Relaxed structures: P-4m2 InGaSb2(100) [zincblende (110)] on Cmc21 Bi2SiO5(110)

3 cells of InGaSb2(100) on 2 of Bi2SiO5(110), with [011] along [1-10]; the film is strained by +3.5% and −3.1% in the plane and −0.1% along its normal. The learned potential PET-MAD placed the film on the substrate, for up to three pairs of terminations. DFT then relaxed up to 6 Å on each side of the interface, with the rest of the substrate held and the rest of the film rigid, and the same atoms of each slab alone.

The strained slab of P-4m2 InGaSb2(100) [zincblende (110)] alone (15 Ga, 15 In and 30 Sb atoms), relaxed in r2SCAN+rVV10:
60
Lattice="0 8.0458 0 -10.6202 0 0 0 0 33.6" pbc="T T F"
Sb -4.148 1.13 6.558
Sb -0.608 3.812 6.558
Sb -7.688 6.494 6.557
In -1.483 1.265 7.29
In -8.563 3.947 7.29
In -5.023 6.629 7.29
Ga -4.766 2.171 8.931
Ga -1.226 4.853 8.931
Ga -8.307 7.535 8.931
Sb -7.416 2.063 8.981
Sb -3.876 4.745 8.981
Sb -0.336 7.427 8.981
In -1.197 0.907 11.201
Sb -3.984 0.973 11.197
In -8.277 3.589 11.201
Sb -0.444 3.655 11.197
Sb -7.524 6.337 11.197
In -4.737 6.271 11.201
Sb -7.426 2.092 13.418
Ga -4.789 2.214 13.419
Sb -3.886 4.774 13.418
Ga -1.249 4.896 13.419
Sb -0.346 7.456 13.418
Ga -8.329 7.578 13.419
In -1.209 0.899 15.639
Sb -3.986 0.954 15.639
In -8.289 3.581 15.639
Sb -0.446 3.635 15.639
Sb -7.526 6.317 15.639
In -4.749 6.263 15.639
Sb -7.426 2.092 17.86
Ga -4.789 2.214 17.861
Sb -3.886 4.774 17.86
Ga -1.249 4.896 17.861
Sb -0.346 7.456 17.86
Ga -8.329 7.578 17.861
In -1.209 0.899 20.081
Sb -3.986 0.954 20.081
In -8.289 3.581 20.081
Sb -0.446 3.635 20.081
Sb -7.526 6.317 20.081
In -4.749 6.263 20.081
Sb -7.426 2.092 22.302
Ga -4.789 2.214 22.303
Sb -3.886 4.774 22.302
Ga -1.249 4.896 22.303
Sb -0.346 7.456 22.302
Ga -8.329 7.578 22.303
Sb -3.958 0.908 24.468
Sb -0.418 3.59 24.468
Sb -7.498 6.272 24.468
In -1.168 0.836 24.625
In -8.249 3.518 24.625
In -4.708 6.2 24.625
Ga -5.053 2.574 26.184
Ga -1.513 5.256 26.184
Ga -8.593 7.938 26.184
Sb -7.53 2.194 27.047
Sb -3.99 4.876 27.047
Sb -0.45 7.558 27.047

The interface (32 Bi, 15 Ga, 15 In, 80 O, 30 Sb and 16 Si atoms), relaxed in r2SCAN+rVV10:
188
Lattice="0 8.0458 0 -10.6202 0 0 0 0 56" pbc="T T F"
Bi -5.774 4.346 6.817
Bi -0.464 4.346 6.817
O -7.3 5.763 7.306
O -1.99 5.763 7.306
O -6.92 2.759 7.408
O -1.61 2.759 7.408
O -7.418 0.245 8.438
O -2.108 0.245 8.438
O -9.961 3.653 8.423
O -4.651 3.653 8.423
Bi -5.577 1.538 8.61
Bi -0.267 1.538 8.61
Si -7.567 6.719 8.585
Si -2.257 6.719 8.585
O -9.105 6.429 9.149
O -3.795 6.429 9.149
O -6.476 6.163 9.709
O -1.166 6.163 9.709
Bi -8.179 3.776 9.932
Bi -2.869 3.776 9.932
Si -10.267 6.205 10.323
Si -4.957 6.205 10.323
O -6.519 2.148 10.421
O -1.209 2.148 10.421
O -9.191 2.044 10.611
O -3.881 2.044 10.611
O -9.915 4.795 11.002
O -4.605 4.795 11.002
O -10.2 7.441 11.345
O -4.89 7.441 11.345
Bi -7.974 0.336 11.492
Bi -2.664 0.336 11.492
Bi -5.318 2.786 12.169
Bi -0.008 2.786 12.169
O -7.573 3.943 12.239
O -2.263 3.943 12.239
O -6.515 1.097 13.052
O -1.204 1.097 13.052
O -9.17 1.062 13.15
O -3.86 1.062 13.15
O -7.573 6.556 13.183
O -2.263 6.556 13.183
Si -7.682 4.976 13.467
Si -2.372 4.976 13.467
Bi -10.599 7.507 13.804
Bi -5.289 7.507 13.804
O -9.098 4.688 14.266
O -3.788 4.688 14.266
O -6.443 4.599 14.511
O -1.133 4.599 14.511
Bi -7.944 1.78 14.973
Bi -2.634 1.78 14.973
Si -10.337 4.311 15.31
Si -5.027 4.311 15.31
O -6.515 0.179 15.627
O -1.204 0.179 15.627
O -10.228 2.731 15.594
O -4.918 2.731 15.594
O -9.17 0.144 15.725
O -3.86 0.144 15.725
O -10.228 5.344 16.538
O -4.918 5.344 16.538
Bi -7.944 6.473 16.669
Bi -2.634 6.473 16.669
Bi -10.599 0.957 17.25
Bi -5.289 0.957 17.25
O -7.573 2.085 17.381
O -2.263 2.085 17.381
O -6.515 7.285 18.194
O -1.204 7.285 18.194
O -7.573 4.699 18.325
O -2.263 4.699 18.325
O -9.17 7.25 18.292
O -3.86 7.25 18.292
Si -7.682 3.119 18.609
Si -2.372 3.119 18.609
Bi -10.599 5.65 18.946
Bi -5.289 5.65 18.946
O -9.098 2.83 19.408
O -3.788 2.83 19.408
O -6.443 2.742 19.653
O -1.133 2.742 19.653
Bi -7.944 7.968 20.115
Bi -2.634 7.968 20.115
Si -10.337 2.453 20.451
Si -5.027 2.453 20.451
O -10.228 0.874 20.736
O -4.918 0.874 20.736
O -6.515 6.368 20.769
O -1.204 6.368 20.769
O -9.17 6.332 20.867
O -3.86 6.332 20.867
O -4.873 3.534 21.63
O -10.226 3.469 21.699
Bi -7.963 4.567 21.832
Bi -2.564 4.685 21.76
Bi -5.299 7.082 22.388
Bi -10.549 7.176 22.394
O -2.158 0.208 22.519
O -7.846 0.008 22.566
O -7.343 2.643 22.984
O -6.439 5.366 23.315
O -1.153 5.441 23.297
O -2.172 2.805 23.443
O -3.799 5.433 23.419
Si -7.713 1.22 23.611
O -9.041 5.215 23.639
Si -2.285 1.223 23.756
Bi -5.259 3.669 23.957
Bi -0.144 3.804 24.165
O -3.749 0.951 24.475
O -6.451 0.806 24.593
O -9.054 1.327 24.578
O -1.033 0.873 24.802
Bi -7.85 5.931 25.298
Bi -2.879 6.093 25.307
Si -5.058 0.577 25.441
Si -10.185 0.538 25.507
O -6.884 3.945 25.484
O -9.907 7.021 25.523
O -4.936 7.068 25.767
O -1.289 4.496 25.935
O -4.028 4.444 25.965
O -5.174 1.702 26.604
Bi -2.645 2.97 26.598
O -10.157 1.233 26.986
Bi -7.214 2.632 27.037
O -8.723 4.773 27.102
Ga -10.598 0.393 28.579
Sb -2.587 0.198 28.718
Sb -9.215 5.894 28.657
Sb -5.588 3.626 29.214
Ga -2.94 2.941 29.271
Ga -6.804 5.861 29.727
Sb -9.432 1.521 30.916
In -10.046 4.307 30.99
In -6.68 1.934 31.195
In -2.912 7.067 31.183
Sb -2.198 4.331 31.359
Sb -5.689 7.326 31.512
Ga -10.097 0.432 33.342
Sb -9.257 5.85 33.303
Sb -2.117 0.516 33.424
Ga -3.049 3.052 33.495
Sb -5.705 3.274 33.454
Ga -6.631 5.812 33.495
Sb -9.313 1.682 35.646
In -6.536 1.737 35.646
In -10.076 4.419 35.646
Sb -2.233 4.364 35.646
Sb -5.773 7.046 35.646
In -2.996 7.101 35.646
Ga -10.116 0.421 37.867
Sb -2.133 0.543 37.867
Ga -3.035 3.103 37.867
Sb -5.673 3.225 37.867
Ga -6.575 5.785 37.867
Sb -9.213 5.907 37.867
Sb -9.313 1.682 40.088
In -6.536 1.737 40.088
In -10.076 4.419 40.088
Sb -2.233 4.364 40.088
Sb -5.773 7.046 40.088
In -2.996 7.101 40.088
Ga -10.116 0.421 42.309
Sb -2.133 0.543 42.309
Ga -3.035 3.103 42.309
Sb -5.673 3.225 42.309
Ga -6.575 5.785 42.309
Sb -9.213 5.907 42.309
Sb -9.313 1.682 44.53
In -6.536 1.737 44.53
In -10.076 4.419 44.53
Sb -2.233 4.364 44.53
Sb -5.773 7.046 44.53
In -2.996 7.101 44.53
Sb -2.128 0.589 46.747
Sb -5.668 3.271 46.747
Sb -9.208 5.953 46.747
Ga -10.105 0.476 46.804
Ga -3.025 3.158 46.804
Ga -6.565 5.84 46.804
In -6.812 1.375 48.427
In -10.352 4.057 48.427
In -3.272 6.739 48.427
Sb -9.469 1.529 49.181
Sb -2.389 4.211 49.181
Sb -5.929 6.893 49.181

The strained slab of P-4m2 InGaSb2(100) [zincblende (110)] alone (15 Ga, 15 In and 30 Sb atoms), relaxed in r2SCAN+rVV10:
60
Lattice="0 8.0458 0 -10.6202 0 0 0 0 33.6" pbc="T T F"
Sb -2.255 0.45 6.538
Sb -5.794 3.132 6.539
Sb -9.334 5.815 6.54
Ga -10.407 0.067 7.412
Ga -3.326 2.748 7.413
Ga -6.866 5.431 7.412
In -6.524 1.785 8.943
In -10.064 4.467 8.943
In -2.984 7.149 8.943
Sb -9.311 1.723 9.154
Sb -2.231 4.405 9.154
Sb -5.771 7.087 9.154
Ga -10.133 0.42 11.34
Sb -2.161 0.528 11.259
Ga -3.052 3.102 11.34
Sb -5.701 3.21 11.259
Ga -6.592 5.784 11.34
Sb -9.241 5.892 11.259
Sb -9.323 1.701 13.525
In -6.546 1.756 13.525
In -10.086 4.438 13.525
Sb -2.243 4.383 13.525
Sb -5.782 7.065 13.525
In -3.006 7.12 13.525
Ga -10.125 0.441 15.746
Sb -2.143 0.562 15.745
Ga -3.045 3.123 15.746
Sb -5.683 3.244 15.745
Ga -6.585 5.805 15.746
Sb -9.223 5.926 15.745
Sb -9.323 1.701 17.967
In -6.546 1.756 17.967
In -10.086 4.438 17.967
Sb -2.243 4.383 17.967
Sb -5.782 7.065 17.967
In -3.006 7.12 17.967
Ga -10.125 0.441 20.188
Sb -2.143 0.562 20.188
Ga -3.045 3.123 20.188
Sb -5.683 3.244 20.188
Ga -6.585 5.805 20.188
Sb -9.223 5.926 20.188
Sb -9.323 1.701 22.409
In -6.546 1.756 22.409
In -10.086 4.438 22.409
Sb -2.243 4.383 22.409
Sb -5.782 7.065 22.409
In -3.006 7.12 22.409
Sb -2.138 0.609 24.626
Sb -5.678 3.291 24.626
Sb -9.218 5.972 24.626
Ga -10.115 0.495 24.683
Ga -3.035 3.177 24.683
Ga -6.575 5.859 24.683
In -6.822 1.394 26.306
In -10.361 4.076 26.306
In -3.281 6.758 26.306
Sb -9.479 1.549 27.06
Sb -2.399 4.231 27.06
Sb -5.939 6.913 27.06
